Relaxed structures from a DFT study of Sc5Si3 (P63/mcm)

They can include metastable forms and reference structures, such as a clean host or a free molecule. Learned potentials proposed many of the starting structures, and made any amorphous part.

A crystal (Sc5Si3), relaxed in rev-vdW-DF2:
{"group": "P6_3/mcm", "cell": {"a": 7.862, "c": 5.794}, "sites": [["Sc", "4d", "1/3", "2/3", 0], ["Sc", "6g", 0, 0.2411, 0.25], ["Si", "6g", 0, 0.3949, 0.75]]}
